Relaxed structures from a DFT study of Cl on O's site in a stack of amorphous Al2O3 between W(110) electrodes with 6.2 more O per nm²

They can include metastable forms and reference structures, such as a clean host or a free molecule. Learned potentials proposed many of the starting structures, and made any amorphous part.

A periodic cell (Al66O113W80), relaxed in r2SCAN:
259
Lattice="10.3903 0 0 -0.9665 10.9352 0 0.2203 -0.4904 27.9733" pbc="T T T"
W 0.531 2.85 0.039
W 5.2 6.953 0.024
W 3.136 2.215 0.108
W 5.651 4.149 0.066
W 2.657 7.63 0.068
W 6.535 7.978 2.132
W 8.95 10.043 2.12
W 6.272 10.694 2.135
W 4.599 0.454 2.179
W 1.957 1.148 2.203
W 9.653 1.858 2.165
W 7.026 2.5 2.185
W 4.334 3.212 2.218
W 1.674 3.916 2.171
W 9.41 4.588 2.151
W 6.766 5.24 2.158
W 4.1 5.931 2.248
W 1.437 6.636 2.172
W 9.2 7.312 2.152
W 3.86 8.662 2.238
W 1.205 9.364 2.165
W 0.708 0.121 4.424
W 8.462 0.803 4.397
W 5.798 1.483 4.427
W 3.134 2.168 4.432
W 0.498 2.856 4.417
W 8.211 3.556 4.397
W 2.892 4.921 4.449
W 0.24 5.594 4.413
W 7.969 6.286 4.39
W 5.319 6.942 4.445
W -0.005 8.33 4.403
W 7.723 9.006 4.379
W 5.073 9.684 4.408
W 2.4 10.372 4.445
W 5.57 4.21 4.45
W 2.646 7.652 4.453
W 4.588 0.45 6.643
W 9.434 4.543 6.598
W 9.167 7.298 6.607
W 6.512 7.979 6.623
W 8.922 10.054 6.643
W 6.287 10.696 6.62
W 1.93 1.14 6.707
W 9.624 1.852 6.655
W 7.038 2.502 6.656
W 4.325 3.224 6.669
W 1.692 3.884 6.706
W 6.767 5.221 6.674
W 4.096 5.916 6.713
W 1.45 6.603 6.689
W 3.841 8.646 6.687
W 1.205 9.332 6.7
W 5.777 1.548 8.705
W 8.018 6.283 8.717
W 0.622 0.17 8.771
W 0.159 5.659 8.827
W -0.085 8.368 8.82
W 5.141 9.772 8.778
W 8.47 0.724 8.884
W 3.184 2.07 8.866
W 0.439 2.886 8.906
W 5.636 4.152 8.854
W 5.258 7.021 8.897
W 2.67 7.631 8.94
W 7.723 8.956 8.894
W 8.214 3.661 9.016
W 2.492 10.35 9.047
W 2.936 4.812 9.121
O 0.93 7.089 10.024
O 2.041 3.168 10.114
O 0.681 9.878 10.054
O 6.644 0.497 10.198
O 4.728 5.374 10.152
O 6.963 7.164 10.234
O 10.017 1.386 10.291
O -0.255 4.223 10.367
O 3.583 0.9 10.61
O 7.125 3.675 10.607
O 2.703 8.911 10.806
Al 4.402 8.421 11.005
O 2.537 5.204 11.165
Al 8.541 9.677 11.463
Al 1.001 4.316 11.674
Al 1.089 9.606 11.809
Al 6.822 0.049 11.874
Al 4.134 5.373 12.013
O 4.98 7.013 12.098
Al 6.938 6.99 12.145
O -0.442 10.557 12.145
O 8.5 0.026 12.175
O 8.375 8.095 12.203
O 5.293 9.367 12.213
Al 3.915 1.099 12.31
Al 9.918 1.303 12.288
Al 7.314 3.962 12.429
O 0.84 2.703 12.543
O 5.389 4.237 12.531
O 8.041 5.625 12.482
O 8.49 2.542 12.74
O 0.746 8.076 12.663
O 0.482 5.637 12.768
Al 9.573 6.871 12.821
O 5.628 0.866 12.904
O 2.122 10.591 12.922
O 3.508 2.566 13.242
Al 1.864 6.843 13.348
O 3.133 5.598 13.547
Al 5.008 8.288 13.668
O 3.215 8.227 13.79
Al 1.873 2.609 13.951
O 6.481 7.313 14.026
Al 5.013 3.436 14.109
O 9.924 1.005 14.258
O 6.885 3.697 14.278
Al 2.301 9.609 14.393
Al 8.493 2.081 14.475
O 9.308 7.329 14.559
Al 5.776 0.335 14.652
O 5.399 9.586 14.873
O 2.019 1.247 15.088
O 1.533 3.885 15.126
O 0.677 9.442 15.118
Al 0.675 0.057 15.21
O 4.978 1.921 15.238
O 1.565 6.745 15.177
Al 2.675 5.269 15.315
Al 7.713 7.374 15.29
O 7.254 1.134 15.379
O 4.29 4.417 15.447
O 3.242 10.613 15.474
O 9.064 3.4 15.568
Al 7.617 4.399 15.73
Al 0.231 7.765 15.662
Al 3.487 1.18 16.105
Al 0.226 3.699 16.344
O 7.933 5.98 16.358
O 7.414 8.723 16.405
Al 5.711 9.182 16.588
Al 6.274 1.995 16.681
O 6.445 3.73 16.801
O 10.506 -0.242 16.881
Al 4.762 4.208 17.153
O 0.163 5.195 17.243
O 2.854 5.343 17.212
O 9.79 7.841 17.24
O 4.565 8.022 17.206
O 0.608 2.468 17.429
O 4.515 2.314 17.52
O 2.655 0.661 17.624
Al 8.709 9.249 17.614
O 5.159 10.366 17.849
Al 0.908 0.906 17.99
Al 9.108 6.128 17.957
O 7.26 1.674 18.074
Al 3.822 6.684 18.064
O 5.24 5.558 18.222
O 2.378 8.338 18.36
Al 1.484 5.311 18.553
Al 3.838 9.345 18.596
O 8.268 4.55 18.717
Al 3.752 1.344 18.807
O 7.745 9.961 18.799
Al 7.493 0.178 19.012
O 7.836 6.915 19.094
Al 7.767 2.936 19.235
Al 6.683 5.367 19.288
O 0.231 6.456 19.31
Al 0.969 8.114 19.398
O 2.939 6.103 19.538
O -0.082 9.454 19.575
O 4.212 -0.108 19.697
O 0.979 1.144 19.769
O 6.14 3.561 19.77
O 0.968 4.136 19.81
O 4.558 8.337 19.936
O 3.38 2.603 19.952
O 8.525 1.62 20.097
Al 1.634 2.652 20.394
O 6.977 -0.266 20.736
Al 0.855 -0.295 20.836
Al -0.179 5.261 20.827
Al 3.336 7.274 20.777
Al 7.838 7.2 20.858
Al 4.867 3.205 20.99
O 6.48 6.014 21
O 1.752 8.037 21.059
Al 5.463 9.084 21.314
O 9.037 4.122 21.436
Al 4.004 0.081 21.49
Al 8.308 0.669 21.521
O 9.434 6.854 21.519
O 3.933 4.558 21.784
O 9.793 -0.276 21.878
O 2.237 0.193 21.935
O 4.815 1.631 21.913
O 7.133 8.517 21.859
O 1.13 5.6 22.032
O 1.672 2.791 22.162
O 4.344 7.162 22.247
O 3.951 9.655 22.187
O 6.164 3.775 22.352
Al 5.373 5.573 22.373
Al 0.692 7.349 22.352
Al 7.92 3.528 22.548
Al 2.317 4.423 22.5
O 7.608 1.757 22.713
Al 8.459 9.16 23.096
O -0.128 8.691 23.199
Al 5.896 2.049 23.297
Al 1.512 1.344 23.38
Al 3.598 8.42 23.514
O 2.135 7.271 23.731
O 5.886 5.863 24.064
O 7.562 10.431 24.148
O -0.002 2.156 24.191
O 2.558 4.554 24.242
O 5.696 0.514 24.262
O 3.069 1.651 24.269
O 8.022 3.839 24.311
O 8.114 7.795 24.333
O 5.269 8.652 24.367
O 2.524 9.669 24.419
O 0.935 -0.057 24.462
O 5.266 3.146 24.64
O -0.119 5.342 24.655
Al 0.768 9.26 24.74
Al 5.927 10.281 24.818
Al 4.052 0.316 24.9
Al 9.701 3.632 24.91
Al 1.563 6.033 24.908
Al 6.478 7.335 24.893
Al 3.52 3.248 24.975
Al 9.744 0.576 25.078
Al 6.476 4.493 25.192
Al 9.186 6.703 25.34
O 0.372 7.599 25.563
O 7.642 5.845 25.859
O 8.65 1.566 26.171
O 2.743 3.011 26.54
O 5.11 4.879 26.536
O 8.757 10.184 26.539
O 6.86 -0.362 26.594
O 4.239 0.485 26.646
O 2.149 5.742 26.591
O 6.315 7.909 26.63
O 1.014 9.656 26.632
O 10.164 3.593 26.659
W 0.21 7.846 27.721
W 8.338 2.924 27.821
W 8.609 0.342 27.853
W 5.93 0.994 27.947
W 3.2 4.464 27.921
W 8.196 5.756 27.885
W 8.09 8.418 27.911
W 2.635 9.76 27.947
W 0.859 -0.248 27.962
W 0.388 5.222 27.958
W 5.256 9.106 27.969
